Relaxed structures: Fm-3m YP(100) on Fm-3m Al(100)

1 cell of YP(100) on 2 of Al(100), with [01-1] along [001]; the film is strained by −0.8% and −0.8% in the plane and +0.4% along its normal. The learned potential PET-MAD placed the film on the substrate, for up to three pairs of terminations. DFT then relaxed up to 6 Å on each side of the interface, with the rest of the substrate held and the rest of the film rigid, and the same atoms of each slab alone.

The interface (12 Al, 5 P and 5 Y atoms), relaxed in r2SCAN+rVV10:
22
Lattice="2.8127 2.8127 0 -2.8127 2.8127 0 0 0 38.4" pbc="T T F"
Al -1.409 4.216 7.071
Al 1.404 4.216 7.071
Al -0.002 2.811 9.101
Al 2.81 2.811 9.101
Al 1.406 1.406 11.115
Al 1.406 4.219 11.115
Al -0.002 2.812 13.234
Al 2.811 2.812 13.159
Al 1.403 1.405 15.197
Al 1.403 4.218 15.198
Al 2.808 2.811 17
Al -0.002 2.813 17.482
P -0.018 2.796 19.91
Y 2.794 2.796 20.059
Y -0.018 2.797 22.844
P 2.794 2.797 22.799
P -0.019 2.796 25.652
Y 2.794 2.796 25.652
Y -0.018 2.797 28.5
P 2.793 2.799 28.474
Y 2.796 2.798 31.232
P -0.016 2.799 31.353

The strained slab of Fm-3m YP(100) alone (5 P and 5 Y atoms), relaxed in r2SCAN+rVV10:
10
Lattice="2.8127 2.8127 0 -2.8127 2.8127 0 0 0 25.6" pbc="T T F"
P -0.017 2.798 7.099
Y 2.793 2.797 7.219
Y -0.02 2.795 9.951
P 2.792 2.798 9.977
P -0.025 2.789 12.8
Y 2.788 2.789 12.8
Y -0.024 2.79 15.648
P 2.787 2.792 15.622
Y 2.79 2.791 18.38
P -0.022 2.792 18.502
